Relaxed surfaces of NbCoRu (P63/mmc)

Miller indices refer to the conventional cell with roughly a = 4.3 Å, c = 5.3 Å. A slab's termination, or an adsorbate's site, needn't be the most stable one. Unless it was free, the lattice is the bulk crystal's, which may come from another functional.

A (11-20) slab (8 Co, 8 Nb and 8 Ru atoms), relaxed in r2SCAN:
24
Lattice="5.3011 0 0 0 7.3217 0 0 0 21.1207" pbc="T T F"
Co 1.325 2.357 7.335
Co 3.976 4.964 7.335
Ru 0 0 7.549
Ru 2.651 0 7.549
Nb 3.976 2.439 7.46
Nb 1.325 4.882 7.46
Nb 1.325 1.204 9.476
Co 3.976 1.27 9.53
Ru 0 3.661 9.461
Ru 2.651 3.661 9.461
Co 1.325 6.051 9.53
Nb 3.976 6.118 9.476
Co 1.325 2.391 11.591
Nb 3.976 2.457 11.645
Nb 1.325 4.865 11.645
Co 3.976 4.931 11.591
Ru 0 0 11.66
Ru 2.651 0 11.66
Ru 0 3.661 13.572
Ru 2.651 3.661 13.572
Nb 1.325 1.221 13.661
Nb 3.976 6.1 13.661
Co 3.976 1.304 13.786
Co 1.325 6.018 13.786

A (11-20) slab with H added as an adsorbate (8 Co, 1 H, 8 Nb and 8 Ru atoms, net moment 0.1 μB), relaxed in r2SCAN with the first 12 atoms held:
25
Lattice="5.3011 0 0 0 7.3217 0 0 0 21.1207" pbc="T T F"
Co 1.325 2.357 6.085
Co 3.976 4.964 6.085
Nb 3.976 2.439 6.21
Nb 1.325 4.882 6.21
Ru 0 0 6.299
Ru 2.651 0 6.299
Nb 1.325 1.204 8.226
Ru 0 3.661 8.211
Ru 2.651 3.661 8.211
Nb 3.976 6.118 8.226
Co 3.976 1.27 8.28
Co 1.325 6.051 8.28
Co 1.315 2.388 10.342
Co 3.958 4.933 10.346
Ru 2.644 0.006 10.394
Nb 3.966 2.455 10.389
Nb 1.313 4.863 10.394
Ru 5.299 7.313 10.45
Ru 2.644 3.641 12.328
Ru 5.282 3.689 12.311
Nb 1.344 1.225 12.434
Nb 3.91 6.109 12.424
Co 4.008 1.346 12.572
Co 1.282 5.977 12.615
H 2.304 6.993 13.486

A (11-20) slab with H added as an adsorbate (8 Co, 1 H, 8 Nb and 8 Ru atoms, net moment 0.2 μB), relaxed in r2SCAN with the first 12 atoms held:
25
Lattice="5.3011 0 0 0 7.3217 0 0 0 21.1207" pbc="T T F"
Co 1.325 2.357 6.085
Co 3.976 4.964 6.085
Nb 3.976 2.439 6.21
Nb 1.325 4.882 6.21
Ru 0 0 6.299
Ru 2.651 0 6.299
Nb 1.325 1.204 8.226
Ru 0 3.661 8.211
Ru 2.651 3.661 8.211
Nb 3.976 6.118 8.226
Co 3.976 1.27 8.28
Co 1.325 6.051 8.28
Co 1.325 2.384 10.344
Ru 0 0.001 10.406
Ru 2.65 0.001 10.406
Nb 3.976 2.466 10.409
Nb 1.325 4.858 10.378
Co 3.976 4.933 10.35
Ru 0.019 3.638 12.339
Ru 2.632 3.638 12.339
Nb 1.325 1.214 12.401
Nb 3.976 6.106 12.408
Co 3.976 1.299 12.548
Co 1.325 6.013 12.522
H 3.976 4.232 13.463

A (11-20) slab with H added as an adsorbate (8 Co, 1 H, 8 Nb and 8 Ru atoms, net moment 0.1 μB), relaxed in r2SCAN with the first 12 atoms held:
25
Lattice="5.3011 0 0 0 7.3217 0 0 0 21.1207" pbc="T T F"
Co 1.325 2.357 6.085
Co 3.976 4.964 6.085
Nb 3.976 2.439 6.21
Nb 1.325 4.882 6.21
Ru 0 0 6.299
Ru 2.651 0 6.299
Nb 1.325 1.204 8.226
Ru 0 3.661 8.211
Ru 2.651 3.661 8.211
Nb 3.976 6.118 8.226
Co 3.976 1.27 8.28
Co 1.325 6.051 8.28
Ru 2.644 0.007 10.411
Co 1.325 2.385 10.353
Nb 3.978 2.464 10.385
Nb 1.316 4.857 10.385
Co 3.96 4.943 10.357
Ru 0.002 7.32 10.428
Ru 5.275 3.669 12.308
Nb 1.324 1.218 12.421
Ru 2.609 3.673 12.352
Nb 3.956 6.139 12.422
Co 3.961 1.342 12.534
Co 1.276 6.019 12.521
H 2.409 5.192 13.46
